Relaxed point defects in VMg2N3 (Cc)

Each is one defect in a periodic cell, named by the atoms that it adds and removes. Nearby atoms may have rearranged, and its site needn't be the most stable one. Unless it was free, the lattice is the bulk crystal's, which may come from another functional.

One N vacancy (Mg32N47V16, net moment 1 μB), relaxed in r2SCAN:
95
Lattice="-3.3471 0 9.874 10.5272 0 0.0947 -15.7908 9.1389 -0.1421" pbc="T T T"
N -6.667 5.258 -0.053
N -1.41 5.26 -0.006
N 1.217 0.729 0.056
N 6.482 0.691 0.076
Mg -10.947 6.81 1.129
Mg -13.496 8.338 1.114
Mg -3.023 2.225 1.214
Mg 2.244 2.218 1.216
Mg -5.591 3.746 1.178
Mg -0.354 3.773 1.207
Mg -5.683 6.767 1.179
Mg -8.24 8.325 1.178
V -0.394 0.442 1.37
V -8.271 5.181 1.505
V 4.902 0.63 1.628
V -2.993 5.2 1.554
N -7.515 6.65 2.238
N -2.242 6.666 2.295
N -15.373 8.482 2.324
N -1.968 0.704 2.438
N 5.657 2.095 2.365
N -4.641 5.234 2.388
N 0.613 5.218 2.441
N -10.139 8.452 2.401
N 3.253 0.68 2.465
N -2.232 3.884 2.464
N 3.007 3.863 2.507
Mg -9.142 6.905 3.626
Mg -1.295 2.328 3.704
Mg 4.003 2.337 3.736
Mg -6.443 5.403 3.656
Mg -1.174 5.39 3.699
Mg -3.893 6.906 3.668
Mg 1.479 0.778 3.751
Mg 6.731 0.832 3.767
V -3.847 3.954 4.026
V -11.718 8.514 3.957
V -6.483 8.569 3.978
V 1.412 3.953 4.08
N -10.965 7.047 4.7
N -5.715 7.073 4.712
N -3.092 2.49 4.771
N 2.168 2.476 4.792
N -13.365 8.467 4.798
N -8.106 8.498 4.842
N -0.43 0.724 4.939
N -5.486 3.911 4.859
N -0.224 3.893 4.893
N -8.351 5.281 4.897
N -3.086 5.266 4.935
N 4.816 0.693 5.004
Mg -15.18 8.322 6.041
Mg -4.726 2.243 6.14
Mg -7.273 3.759 6.117
Mg -12.617 6.809 6.069
Mg -7.339 6.825 6.102
Mg -9.898 8.331 6.1
Mg 0.535 2.243 6.181
Mg -2.01 3.76 6.17
V -2.051 0.642 6.515
V -9.918 5.221 6.451
V -4.67 5.198 6.495
V 3.217 0.619 6.567
N -9.165 6.681 7.205
N -3.915 6.666 7.232
N -1.285 2.107 7.253
N 3.978 2.097 7.299
N -6.311 5.24 7.329
N -17.073 8.464 7.285
N -11.812 8.452 7.336
N 1.581 0.667 7.401
N 6.845 0.68 7.444
N -9.177 3.892 7.351
N -3.918 3.884 7.406
N -1.045 5.245 7.378
Mg -2.917 2.326 8.643
Mg -8.096 5.381 8.582
Mg -2.843 5.39 8.636
Mg -10.826 6.913 8.57
Mg -5.55 6.904 8.604
Mg -0.231 0.824 8.662
Mg 5.047 0.822 8.702
Mg 2.34 2.332 8.673
V -13.412 8.517 8.894
V -8.111 8.468 8.91
V -5.512 3.939 8.957
V -0.242 3.953 9.001
N -12.656 7.048 9.632
N -4.741 2.472 9.71
N 0.518 2.485 9.734
N -7.375 7.029 9.68
N -15.05 8.477 9.73
N -7.147 3.894 9.792
N -9.813 8.463 9.798
N -1.889 3.901 9.862
